Relaxed structures from a DFT study of these cases:
- Si on In's site with added H near the interface of amorphous Al2O3 on bixbyite In2O3(001)
- Si on In's site near the interface of amorphous Al2O3 on bixbyite In2O3(001)

They can include metastable forms and reference structures, such as a clean host or a free molecule. Learned potentials proposed many of the starting structures, and made any amorphous part.

A periodic cell (Al44In47O138Si, charge +1), relaxed in HSE06:
230
Lattice="10.1571 0 0 0 10.1571 0 0 0 26.5713" pbc="T T T"
O 9.576 3.231 0.012
O 6.42 3.984 0.199
O 1.94 4.511 0.282
O 3.854 9.501 0.375
In 2.669 7.792 0.958
In 7.857 2.691 1.131
In 0.068 4.96 1.094
In 7.594 7.761 1.147
In 0.199 9.846 1.081
In 5.278 0.585 1.254
In 2.696 2.796 1.25
In 5.338 5.437 1.28
O 9.299 1.246 2.116
O 6.298 9.099 2.14
O 1.171 6.433 2.17
O 4.167 4.061 2.278
O 3.986 6.802 2.343
O 1.693 9.178 2.435
O 8.725 4.136 2.51
O 6.779 6.352 2.543
O 9.054 8.666 2.491
O 3.643 1.353 2.572
O 6.475 1.736 2.646
O 1.357 3.63 2.703
In 7.804 0.13 3.326
In 2.624 5.25 3.331
In 9.956 2.682 3.694
In 0.456 7.766 3.66
In 5.502 7.775 3.668
In 4.887 2.686 3.78
In 2.635 0.176 4.003
In 7.768 5.229 4.076
O 6.41 3.695 4.838
O 9.088 6.807 4.841
O 3.988 8.742 4.766
O 8.715 1.287 4.87
O 1.322 1.727 4.88
O 1.703 6.354 4.915
O 6.77 9.202 4.868
O 3.615 4.143 4.965
O 1.232 9.122 5.22
O 4.061 1.355 5.309
O 9.188 4.041 5.309
O 6.293 6.45 5.256
In 0.12 0.502 6.22
In 7.731 2.695 6.232
In 2.66 7.795 6.21
In 7.732 7.787 6.212
In 5.205 9.98 6.202
In 2.655 2.719 6.281
In 5.17 4.921 6.252
In 0.132 5.594 6.252
O 6.292 1.373 7.203
O 4.063 6.459 7.229
O 9.163 9.118 7.184
O 1.23 4.08 7.367
O 6.716 4.133 7.549
O 1.666 1.315 7.629
O 9.072 1.69 7.619
O 8.721 6.39 7.622
O 6.394 8.759 7.627
O 3.627 9.222 7.553
O 1.32 6.848 7.658
O 3.94 3.703 7.772
In 7.722 0.16 8.399
In 2.611 5.3 8.49
In 4.87 7.802 8.741
In 0.385 2.708 8.793
In 5.533 2.715 8.792
In 9.956 7.815 8.751
In 2.683 0.203 9.099
In 7.731 5.221 9.066
O 8.947 3.615 9.699
O 6.767 1.268 9.939
O 6.448 6.827 9.851
O 1.331 8.801 9.904
O 8.723 9.168 9.938
O 3.966 1.764 9.973
O 3.624 6.377 9.973
O 6.349 4.066 10.32
O 1.262 4.474 10.344
O 4.104 9.165 10.3
O 1.223 1.437 10.372
O 9.355 6.335 10.42
In 7.84 2.731 11.213
In 5.208 0.552 11.331
Si 0.117 5.24 11.293
In 5.245 5.594 11.28
In 2.717 7.847 11.276
In 7.716 7.814 11.303
In 0.122 10.013 11.311
In 2.637 2.656 11.445
O 4.128 4.03 12.139
O 6.294 9.15 12.24
O 9.202 4.449 12.312
O 1.073 6.279 12.268
O 9.197 1.453 12.381
O 6.485 1.879 12.605
O 6.83 6.329 12.574
O 9.107 8.807 12.63
O 3.998 6.864 12.672
O 1.692 9.121 12.662
O 3.687 1.252 12.851
O 1.607 3.485 13.026
In 2.736 5.232 13.388
In 7.671 0.168 13.452
In 4.946 2.742 13.843
In 0.405 7.727 13.794
In 10.118 2.691 13.921
In 5.525 7.733 13.938
In 7.955 5.326 14.082
In 2.598 0.02 14.297
O 4.004 4.369 14.81
O 8.932 6.997 14.824
O 6.998 8.955 14.864
O 6.78 3.581 15.017
O 4.202 9.03 14.988
O 1.086 1.321 15.085
O 8.707 1.128 15.189
O 5.841 1.247 15.167
O 9.384 4.17 15.201
O 6.22 6.174 15.216
O 2.108 6.257 15.188
O 1.137 8.853 15.434
Al 7.285 2.013 15.773
Al 7.995 8.046 15.937
Al 0.011 0.132 16.1
Al 4.828 0.133 16.07
O 3.385 1.156 16.216
Al 6.025 4.739 16.179
O 1.632 3.822 16.33
Al 3.089 4.898 16.268
Al 1.663 7.266 16.645
Al 1.951 2.05 16.724
Al 0.077 4.739 16.65
O 9.151 9.029 16.899
O 4.664 4.073 17.11
O 0.111 6.457 17.141
O 7.465 4.864 17.348
O 7.071 7.596 17.355
O 0.668 1.041 17.527
O 7.311 2.057 17.536
O 2.858 6.1 17.591
O 5.601 9.895 17.571
O 1.458 8.455 18.015
O 9.779 3.896 18.233
O 2.468 2.779 18.428
Al 8 3.473 18.385
Al 7.591 6.297 18.384
Al 9.861 8.126 18.359
Al 4.193 3.197 18.555
Al 5.865 8.287 18.577
Al 6.521 0.811 18.716
O 4.145 7.977 18.942
Al 0.765 0.695 19.276
Al 1.1 3.584 19.314
Al 2.608 8.702 19.331
O 5.02 1.808 19.374
Al 3.348 6.203 19.376
O 6.223 6.589 19.393
O 8.91 6.932 19.428
O 4.292 4.562 19.647
O 6.821 9.405 19.597
O 9.741 9.529 19.594
O 6.955 3.913 19.708
O 2.466 0.253 19.751
O 7.724 1.443 20.034
O 0.305 2.198 20.141
O 1.873 4.892 20.194
O 2.131 7.323 20.297
Al 5.952 5.322 20.596
Al 8.243 9.832 20.656
Al 3.944 1.012 20.779
Al 6.503 2.571 20.912
O 4.299 6.261 21.206
Al 8.576 6.78 21.244
Al 3.708 4.239 21.408
Al 9.27 2.27 21.548
O 3.107 2.478 21.502
Al 1.676 6.16 21.623
O 5.543 1.235 21.735
O 7.317 5.679 21.735
O 5.463 3.948 21.778
O 7.909 8.37 21.792
O 3.748 9.505 21.782
O 9.195 0.539 22.004
O 10.066 6.12 21.989
O 7.767 2.947 22.106
Al 3.995 7.718 22.19
O 0.152 3.394 22.483
O 2.487 4.677 22.645
Al 1.829 2.87 22.806
O 2.41 7.349 22.86
O 1.506 0.988 22.96
Al 6.955 4.244 23.087
Al 2.95 0.009 23.211
Al 6.949 8.31 23.336
Al 0.015 0.097 23.407
Al 9.982 4.962 23.392
Al 5.738 1.205 23.481
O 5.232 7.735 23.483
O 0.128 8.595 23.972
O 6.908 10.036 23.981
O 4.119 0.936 24.136
O 6.17 2.743 24.18
O 8.453 4.701 24.162
O 6.14 5.392 24.188
O 7.96 7.418 24.446
Al 1.772 7.712 24.536
O 1.635 3.186 24.591
O 0.874 5.891 24.559
O 2.514 9.359 24.663
O 9.49 1.072 24.786
Al 4.838 6.359 24.899
Al 2.32 4.885 25.176
Al 7.515 5.842 25.239
O 4.101 4.596 25.295
Al 7.927 0.363 25.381
Al 9.465 7.805 25.409
O 3.143 6.823 25.471
Al 0.462 2.276 25.579
Al 5.259 3.279 25.585
Al 3.224 0.489 25.759
O 6.031 6.723 26.306
O 0.886 8.097 26.35
O 8.62 9.167 26.33
O 1.583 1.194 26.537
O 6.947 1.164 26.54
O 4.206 2.02 26.451
O 8.796 6.361 26.549

A periodic cell (Al44In47O138Si, net moment 1 μB), relaxed in HSE06:
230
Lattice="10.1571 0 0 0 10.1571 0 0 0 26.5713" pbc="T T T"
O 9.57 3.232 0.001
O 6.423 3.991 0.182
O 1.934 4.5 0.267
O 3.856 9.495 0.363
In 2.665 7.788 0.962
In 7.854 2.69 1.129
In 0.071 4.952 1.1
In 0.198 9.845 1.082
In 7.601 7.759 1.151
In 5.276 0.58 1.254
In 2.697 2.796 1.25
In 5.343 5.438 1.284
O 9.297 1.246 2.103
O 6.3 9.098 2.131
O 1.176 6.435 2.159
O 4.17 4.056 2.265
O 3.99 6.8 2.333
O 1.696 9.177 2.421
O 8.723 4.135 2.499
O 6.785 6.35 2.536
O 9.059 8.665 2.481
O 3.645 1.351 2.559
O 6.476 1.737 2.633
O 1.352 3.636 2.689
In 7.806 0.13 3.327
In 2.63 5.251 3.335
In 9.958 2.683 3.695
In 0.46 7.764 3.662
In 5.505 7.775 3.671
In 4.891 2.686 3.78
In 2.64 0.175 4.002
In 7.774 5.229 4.077
O 6.416 3.694 4.83
O 9.091 6.806 4.833
O 3.988 8.743 4.755
O 8.72 1.286 4.862
O 1.329 1.727 4.867
O 1.706 6.356 4.908
O 6.773 9.201 4.86
O 3.62 4.143 4.953
O 6.299 6.45 5.247
O 1.235 9.122 5.208
O 4.067 1.356 5.297
O 9.196 4.04 5.298
In 0.128 0.501 6.219
In 7.735 2.696 6.231
In 2.666 7.798 6.212
In 7.739 7.787 6.213
In 5.209 9.984 6.202
In 2.659 2.719 6.279
In 5.175 4.923 6.252
In 0.138 5.592 6.255
O 6.296 1.374 7.201
O 4.071 6.462 7.225
O 9.171 9.119 7.181
O 1.236 4.08 7.369
O 6.726 4.135 7.545
O 3.635 9.227 7.548
O 1.67 1.311 7.619
O 9.075 1.693 7.614
O 8.733 6.391 7.621
O 6.403 8.759 7.621
O 1.332 6.849 7.657
O 3.949 3.703 7.76
In 7.729 0.16 8.398
In 2.624 5.3 8.491
In 4.88 7.804 8.739
In 0.387 2.705 8.79
In 5.537 2.716 8.79
In 9.97 7.819 8.75
In 2.692 0.212 9.098
In 7.741 5.221 9.063
O 8.961 3.626 9.71
O 6.461 6.828 9.849
O 6.775 1.268 9.943
O 1.34 8.807 9.909
O 8.731 9.171 9.94
O 3.97 1.778 9.983
O 3.637 6.376 9.981
O 6.356 4.064 10.323
O 4.115 9.169 10.299
O 1.23 1.45 10.374
O 1.282 4.476 10.388
O 9.371 6.342 10.438
In 7.846 2.726 11.208
In 5.211 0.555 11.33
Si 0.131 5.252 11.314
In 5.258 5.598 11.278
In 7.723 7.818 11.298
In 2.726 7.854 11.274
In 0.129 10.025 11.304
In 2.635 2.684 11.443
O 4.147 4.039 12.165
O 6.295 9.149 12.247
O 9.229 4.454 12.34
O 1.084 6.287 12.298
O 9.209 1.466 12.393
O 6.495 1.874 12.613
O 6.841 6.332 12.577
O 9.107 8.822 12.634
O 4.007 6.876 12.681
O 1.695 9.13 12.668
O 3.691 1.262 12.86
O 1.659 3.486 13.083
In 7.681 0.174 13.448
In 2.764 5.25 13.405
In 4.953 2.751 13.831
In 0.399 7.746 13.786
In 10.129 2.709 13.914
In 5.533 7.75 13.93
In 7.968 5.333 14.082
In 2.6 0.032 14.292
O 4.078 4.425 14.845
O 8.94 7.005 14.835
O 6.997 8.975 14.871
O 6.786 3.588 15.009
O 4.199 9.039 14.998
O 1.084 1.325 15.096
O 8.705 1.127 15.203
O 5.83 1.267 15.184
O 9.389 4.172 15.216
O 2.126 6.25 15.214
O 6.247 6.207 15.225
O 1.14 8.85 15.444
Al 7.285 2.021 15.772
Al 7.981 8.045 15.934
Al 0.001 0.135 16.1
Al 4.822 0.143 16.076
Al 5.975 4.744 16.131
O 3.381 1.161 16.241
O 1.643 3.829 16.343
Al 3.093 4.913 16.284
Al 1.665 7.282 16.644
Al 1.942 2.05 16.727
Al 0.086 4.748 16.652
O 9.146 9.025 16.901
O 4.656 4.072 17.13
O 0.119 6.463 17.152
O 7.433 4.87 17.337
O 7.061 7.614 17.364
O 0.656 1.043 17.532
O 7.309 2.058 17.541
O 2.863 6.113 17.61
O 5.593 9.901 17.579
O 1.452 8.463 18.023
O 9.768 3.905 18.233
O 2.454 2.774 18.442
Al 7.983 3.493 18.366
Al 7.566 6.298 18.373
Al 9.854 8.118 18.353
Al 4.179 3.193 18.562
Al 5.855 8.295 18.58
Al 6.519 0.814 18.717
O 4.14 7.991 18.96
Al 0.754 0.692 19.275
Al 1.086 3.584 19.315
Al 2.597 8.705 19.34
O 5.016 1.809 19.382
Al 3.349 6.208 19.386
O 6.204 6.587 19.392
O 8.892 6.926 19.422
O 6.812 9.407 19.603
O 9.732 9.523 19.597
O 6.948 3.909 19.706
O 4.279 4.558 19.656
O 2.455 0.255 19.76
O 7.718 1.436 20.044
O 0.292 2.195 20.14
O 1.857 4.891 20.199
O 2.123 7.323 20.302
Al 5.944 5.315 20.591
Al 8.236 9.827 20.658
Al 3.936 1.01 20.78
Al 6.492 2.567 20.909
O 4.29 6.259 21.208
Al 8.565 6.775 21.237
Al 3.7 4.236 21.413
Al 9.255 2.264 21.541
O 3.1 2.476 21.504
Al 1.665 6.157 21.625
O 5.535 1.232 21.737
O 7.309 5.675 21.728
O 5.455 3.945 21.778
O 7.901 8.365 21.79
O 3.739 9.503 21.78
O 9.187 0.535 22.005
O 10.054 6.117 21.985
O 7.756 2.944 22.105
Al 3.985 7.717 22.191
O 0.14 3.39 22.476
O 2.478 4.675 22.645
Al 1.817 2.866 22.8
O 2.4 7.348 22.86
O 1.498 0.983 22.951
Al 6.945 4.24 23.085
Al 2.942 0.007 23.209
Al 6.943 8.306 23.335
Al 0.009 0.094 23.406
Al 9.97 4.957 23.389
Al 5.732 1.201 23.482
O 5.225 7.737 23.478
O 0.118 8.591 23.964
O 6.904 10.034 23.977
O 4.113 0.931 24.131
O 6.162 2.742 24.174
O 8.441 4.697 24.158
O 6.133 5.394 24.176
O 7.954 7.411 24.439
O 0.866 5.883 24.549
Al 1.763 7.71 24.54
O 1.627 3.179 24.581
O 2.505 9.357 24.659
O 9.487 1.071 24.78
Al 4.83 6.351 24.897
Al 2.315 4.88 25.165
Al 7.503 5.837 25.241
O 4.095 4.588 25.277
Al 7.925 0.361 25.379
Al 9.457 7.799 25.404
O 3.137 6.815 25.46
Al 0.46 2.274 25.579
Al 5.254 3.276 25.583
Al 3.22 0.487 25.758
O 6.024 6.718 26.295
O 0.884 8.087 26.333
O 8.617 9.165 26.321
O 4.204 2.018 26.442
O 1.582 1.19 26.527
O 6.939 1.168 26.527
O 8.79 6.359 26.541

A periodic cell (Al44HIn47O138Si, charge +2), relaxed in r2SCAN:
231
Lattice="10.1571 0 0 0 10.1571 0 0 0 26.5713" pbc="T T T"
O 9.6 3.232 -0.002
O 6.482 4.031 0.137
O 1.964 4.552 0.286
O 3.868 9.49 0.354
In 2.671 7.787 0.933
In 0.202 9.846 1.048
In 7.87 2.706 1.109
In 0.069 4.983 1.06
In 7.579 7.765 1.119
In 5.283 0.592 1.235
In 2.692 2.802 1.219
In 5.321 5.438 1.236
O 9.305 1.253 2.104
O 1.17 6.448 2.15
O 6.292 9.111 2.127
O 4.178 4.055 2.247
O 3.98 6.805 2.332
O 1.696 9.182 2.416
O 3.643 1.353 2.549
O 8.729 4.148 2.494
O 6.765 6.354 2.52
O 9.046 8.671 2.466
O 6.487 1.757 2.629
O 1.362 3.632 2.687
In 7.806 0.135 3.296
In 2.622 5.26 3.292
In 0.45 7.778 3.63
In 5.485 7.78 3.634
In 4.886 2.687 3.748
In 9.951 2.695 3.665
In 2.626 0.181 3.972
In 7.759 5.243 4.042
O 3.976 8.749 4.749
O 6.397 3.707 4.82
O 9.077 6.825 4.813
O 6.757 9.226 4.848
O 8.703 1.289 4.871
O 1.31 1.737 4.861
O 3.599 4.153 4.931
O 1.698 6.357 4.895
O 6.279 6.465 5.236
O 1.214 9.129 5.207
O 4.055 1.366 5.294
O 9.175 4.045 5.297
In 0.107 0.513 6.192
In 2.649 2.727 6.237
In 7.713 2.697 6.193
In 5.144 4.937 6.199
In 0.122 5.609 6.21
In 2.645 7.804 6.181
In 7.715 7.817 6.167
In 5.189 9.982 6.178
O 6.28 1.377 7.195
O 4.055 6.469 7.208
O 9.138 9.159 7.169
O 1.219 4.09 7.334
O 6.688 4.129 7.522
O 3.603 9.234 7.54
O 1.66 1.3 7.599
O 8.692 6.424 7.573
O 1.301 6.857 7.642
O 6.372 8.761 7.621
O 9.036 1.748 7.664
O 3.923 3.704 7.748
In 7.695 0.163 8.391
In 2.615 5.316 8.453
In 0.42 2.688 8.723
In 4.817 7.833 8.738
In 9.944 7.854 8.712
In 5.505 2.709 8.759
In 7.578 5.338 8.954
In 2.659 0.192 9.093
O 9.042 3.834 9.757
O 6.773 1.308 9.946
O 6.401 6.882 9.857
O 1.292 8.833 9.885
O 8.694 9.185 9.936
O 3.954 1.767 9.953
O 3.601 6.382 9.96
O 6.364 4.092 10.295
O 1.27 4.429 10.3
O 9.313 6.356 10.323
O 4.053 9.168 10.322
O 1.183 1.495 10.37
Si 9.912 4.901 10.79
In 7.765 2.741 11.237
In 5.161 0.546 11.338
In 5.229 5.625 11.276
In 2.63 7.817 11.303
In 7.715 7.832 11.309
In 0.1 10.041 11.312
In 2.635 2.69 11.401
O 4.047 4.076 12.113
O 9.233 4.405 12.221
O 6.272 9.159 12.25
O 9.141 1.482 12.388
O 1.273 6.433 12.36
O 6.886 6.296 12.549
O 6.416 1.888 12.611
H 0.761 4.082 12.64
O 4.103 6.928 12.65
O 9.084 8.831 12.64
O 1.668 9.254 12.64
O 3.621 1.321 12.847
O 1.45 3.522 13.053
In 2.791 5.378 13.407
In 7.626 0.161 13.466
In 0.415 7.736 13.772
In 4.918 2.739 13.883
In 5.542 7.742 13.969
In 9.992 2.541 14.082
In 7.954 5.342 14.097
In 2.603 0.016 14.3
O 3.9 4.296 14.787
O 8.944 7.005 14.843
O 7.01 8.945 14.898
O 6.784 3.557 15.04
O 4.193 9.021 15.008
O 5.839 1.203 15.15
O 1.101 1.296 15.135
O 8.696 1.122 15.211
O 9.4 4.199 15.185
O 6.186 6.125 15.203
O 2.205 6.263 15.266
O 1.151 8.834 15.448
Al 7.25 1.985 15.8
Al 8.027 8.051 15.97
Al 4.819 0.118 16.096
Al 0.073 0.073 16.167
O 3.4 1.17 16.238
Al 6.084 4.729 16.233
O 1.617 3.811 16.345
Al 3.088 4.889 16.29
Al 0.076 4.736 16.679
Al 1.697 7.252 16.689
Al 1.968 2.057 16.775
O 9.163 9.025 16.95
O 4.683 4.066 17.097
O 0.127 6.453 17.161
O 7.521 4.842 17.364
O 7.079 7.559 17.353
O 7.302 2.046 17.547
O 0.685 1.035 17.568
O 5.621 9.873 17.573
O 2.858 6.062 17.652
O 1.477 8.463 18.027
O 9.8 3.877 18.259
O 2.489 2.791 18.448
Al 8.028 3.433 18.427
Al 7.617 6.279 18.407
Al 9.889 8.109 18.406
Al 4.22 3.198 18.563
Al 5.879 8.264 18.588
Al 6.527 0.791 18.728
O 4.157 7.975 18.954
Al 0.775 0.69 19.322
O 5.03 1.794 19.368
Al 1.123 3.584 19.351
Al 3.37 6.198 19.409
O 6.234 6.575 19.396
Al 2.624 8.702 19.356
O 8.929 6.918 19.451
O 6.838 9.386 19.605
O 9.762 9.515 19.63
O 6.959 3.912 19.712
O 4.313 4.555 19.659
O 2.482 0.258 19.762
O 7.737 1.444 20.014
O 0.325 2.198 20.177
O 1.898 4.874 20.253
O 2.126 7.316 20.304
Al 5.963 5.316 20.609
Al 8.25 9.828 20.674
Al 3.962 1.007 20.78
Al 6.525 2.565 20.918
O 4.314 6.263 21.212
Al 8.588 6.776 21.269
Al 3.721 4.231 21.43
O 3.126 2.472 21.514
Al 9.306 2.276 21.591
Al 1.682 6.16 21.648
O 5.57 1.22 21.728
O 7.327 5.675 21.746
O 5.478 3.937 21.788
O 7.919 8.367 21.803
O 3.761 9.497 21.774
O 9.192 0.541 22.016
O 10.073 6.112 22.009
O 7.791 2.951 22.103
Al 4.009 7.719 22.197
O 0.182 3.396 22.525
O 2.529 4.676 22.699
Al 1.862 2.864 22.834
O 1.508 0.982 22.949
O 2.418 7.353 22.863
Al 6.957 4.233 23.091
Al 2.95 -0.001 23.201
Al 6.959 8.295 23.345
Al 0.022 0.081 23.406
Al 9.971 4.959 23.415
Al 5.747 1.188 23.478
O 5.236 7.739 23.494
O 0.122 8.575 23.955
O 6.916 10.023 23.979
O 4.123 0.93 24.122
O 6.183 2.731 24.167
O 8.447 4.668 24.18
O 6.131 5.386 24.177
O 7.962 7.375 24.441
Al 1.767 7.713 24.533
O 1.685 3.163 24.62
O 0.867 5.885 24.572
O 2.503 9.361 24.658
O 9.503 1.065 24.783
Al 4.845 6.376 24.886
Al 2.343 4.89 25.166
O 4.125 4.605 25.34
Al 7.501 5.796 25.261
Al 7.934 0.363 25.372
Al 9.46 7.777 25.393
O 3.145 6.826 25.45
Al 0.475 2.264 25.57
Al 5.283 3.282 25.572
Al 3.233 0.486 25.745
O 6.03 6.749 26.293
O 0.881 8.087 26.333
O 8.617 9.155 26.307
O 4.226 2.023 26.436
O 1.595 1.183 26.534
O 6.954 1.176 26.526
O 8.795 6.346 26.55

A periodic cell (Al44HIn47O138Si, charge +2), relaxed in r2SCAN:
231
Lattice="10.1571 0 0 0 10.1571 0 0 0 26.5713" pbc="T T T"
O 9.603 3.244 -0.002
O 6.482 4.04 0.136
O 1.967 4.553 0.293
O 3.87 9.498 0.356
In 2.674 7.796 0.943
In 7.873 2.713 1.111
In 0.074 4.988 1.073
In 7.586 7.774 1.125
In 0.205 9.853 1.053
In 5.285 0.601 1.24
In 2.697 2.807 1.229
In 5.331 5.447 1.251
O 9.309 1.262 2.099
O 6.298 9.12 2.129
O 1.177 6.458 2.157
O 4.182 4.064 2.254
O 3.988 6.814 2.338
O 1.701 9.194 2.421
O 8.73 4.157 2.495
O 6.774 6.364 2.526
O 9.053 8.679 2.469
O 3.648 1.364 2.554
O 6.488 1.768 2.63
O 1.365 3.645 2.692
In 7.811 0.146 3.3
In 2.629 5.27 3.307
In 0.456 7.791 3.64
In 5.494 7.791 3.643
In 9.954 2.705 3.671
In 4.891 2.7 3.76
In 2.629 0.198 3.981
In 7.769 5.253 4.051
O 6.405 3.721 4.825
O 9.085 6.837 4.823
O 3.984 8.765 4.75
O 8.707 1.306 4.861
O 1.318 1.756 4.868
O 3.608 4.169 4.945
O 1.703 6.372 4.904
O 6.768 9.232 4.853
O 6.287 6.477 5.243
O 1.222 9.148 5.214
O 4.053 1.383 5.302
O 9.186 4.062 5.299
In 0.113 0.536 6.197
In 7.723 2.719 6.202
In 5.164 4.947 6.221
In 0.128 5.624 6.228
In 2.656 7.82 6.184
In 7.724 7.814 6.183
In 5.201 10.003 6.174
In 2.645 2.749 6.256
O 6.281 1.398 7.192
O 4.063 6.483 7.213
O 9.15 9.162 7.167
O 1.22 4.113 7.354
O 6.709 4.156 7.538
O 3.62 9.248 7.538
O 1.649 1.348 7.627
O 9.053 1.735 7.623
O 8.714 6.428 7.602
O 6.393 8.783 7.618
O 1.321 6.886 7.654
O 3.93 3.726 7.762
In 7.71 0.19 8.378
In 2.616 5.331 8.462
In 4.864 7.832 8.716
In 9.954 7.88 8.707
In 0.367 2.746 8.766
In 5.526 2.738 8.762
In 7.707 5.262 9.028
In 2.675 0.226 9.07
O 8.974 3.711 9.736
O 6.443 6.859 9.844
O 6.771 1.299 9.94
O 1.32 8.851 9.899
O 8.713 9.226 9.941
O 3.963 1.784 9.951
O 3.623 6.41 9.962
O 6.339 4.085 10.324
O 1.292 4.52 10.337
O 4.103 9.196 10.293
O 1.191 1.492 10.388
O 9.357 6.439 10.366
In 7.834 2.749 11.194
Si 0.12 5.352 11.185
In 5.2 0.575 11.312
In 5.234 5.621 11.254
In 2.709 7.88 11.255
In 7.706 7.852 11.284
In 0.107 10.044 11.315
In 2.636 2.677 11.389
O 4.03 4.076 12.11
O 1.118 6.327 12.212
O 9.327 4.537 12.288
O 6.265 9.161 12.252
O 9.166 1.483 12.429
O 6.456 1.91 12.596
H 0.659 3.914 12.645
O 6.85 6.324 12.559
O 9.093 8.825 12.643
O 4.023 6.906 12.66
O 1.68 9.14 12.668
O 3.63 1.299 12.845
O 1.443 3.47 13.059
In 2.765 5.318 13.379
In 7.623 0.164 13.468
In 0.398 7.727 13.792
In 4.936 2.73 13.865
In 5.543 7.72 13.949
In 9.989 2.508 14.142
In 7.952 5.322 14.077
In 2.617 10.152 14.298
O 3.887 4.28 14.775
O 8.938 6.982 14.841
O 7.011 8.928 14.888
O 6.771 3.542 15.041
O 4.197 8.991 15.008
O 5.842 1.181 15.133
O 1.109 1.251 15.147
O 8.693 1.097 15.242
O 9.373 4.17 15.209
O 6.183 6.109 15.197
O 2.089 6.242 15.175
O 1.152 8.812 15.46
Al 7.242 1.972 15.805
Al 8.016 8.032 15.969
Al 4.828 0.094 16.089
Al 0.07 0.049 16.186
O 3.406 1.144 16.238
Al 6.082 4.72 16.236
O 1.606 3.782 16.335
Al 3.074 4.852 16.269
Al 0.064 4.717 16.684
Al 1.669 7.245 16.654
Al 1.974 2.028 16.784
O 9.159 8.998 16.952
O 4.672 4.05 17.086
O 0.117 6.434 17.16
O 7.513 4.83 17.368
O 7.071 7.541 17.351
O 7.284 2.039 17.549
O 0.683 1.018 17.578
O 2.854 6.067 17.581
O 5.625 9.86 17.57
O 1.47 8.445 18.017
O 9.79 3.857 18.259
O 2.487 2.78 18.441
Al 8.018 3.419 18.432
Al 7.614 6.267 18.411
Al 9.888 8.092 18.414
Al 4.218 3.187 18.561
Al 5.876 8.251 18.588
Al 6.518 0.782 18.732
O 4.149 7.95 18.928
Al 0.771 0.677 19.333
Al 1.116 3.57 19.346
Al 2.625 8.694 19.338
O 5.023 1.782 19.364
Al 3.339 6.181 19.379
O 6.237 6.574 19.403
O 8.928 6.906 19.454
O 4.303 4.555 19.644
O 6.83 9.378 19.609
O 9.757 9.503 19.632
O 6.95 3.909 19.713
O 2.482 0.246 19.755
O 7.732 1.44 20.011
O 0.325 2.188 20.18
O 1.884 4.89 20.203
O 2.122 7.314 20.291
Al 5.959 5.32 20.614
Al 8.245 9.822 20.678
Al 3.962 1.001 20.782
Al 6.524 2.564 20.922
O 4.31 6.256 21.21
Al 8.587 6.772 21.274
Al 3.727 4.231 21.423
O 3.124 2.473 21.502
Al 9.305 2.272 21.596
Al 1.682 6.159 21.639
O 5.569 1.22 21.729
O 7.327 5.669 21.747
O 5.476 3.935 21.784
O 7.917 8.362 21.805
O 3.763 9.496 21.773
O 9.192 0.537 22.016
O 10.075 6.11 22.008
O 7.79 2.948 22.104
Al 4.01 7.714 22.197
O 0.179 3.395 22.519
O 2.512 4.678 22.66
Al 1.861 2.866 22.827
O 1.511 0.983 22.944
O 2.417 7.354 22.858
Al 6.963 4.234 23.097
Al 2.952 10.155 23.202
Al 0.025 0.083 23.409
Al 9.979 4.959 23.417
Al 6.96 8.296 23.351
Al 5.748 1.19 23.48
O 5.237 7.738 23.493
O 0.124 8.578 23.956
O 6.918 10.027 23.98
O 4.122 0.934 24.12
O 6.184 2.736 24.166
O 8.453 4.671 24.18
O 6.137 5.388 24.178
O 7.965 7.377 24.444
Al 1.769 7.714 24.534
O 1.682 3.176 24.611
O 0.874 5.888 24.57
O 2.506 9.363 24.659
O 9.506 1.072 24.781
Al 4.847 6.374 24.889
Al 2.342 4.898 25.18
O 4.121 4.604 25.319
Al 7.505 5.798 25.267
Al 7.937 0.37 25.375
Al 9.462 7.784 25.398
O 3.147 6.827 25.453
Al 0.478 2.274 25.571
Al 5.283 3.287 25.572
Al 3.234 0.492 25.748
O 6.031 6.75 26.295
O 0.885 8.091 26.335
O 8.62 9.163 26.308
O 4.227 2.03 26.436
O 1.599 1.192 26.53
O 6.955 1.185 26.524
O 8.799 6.352 26.553
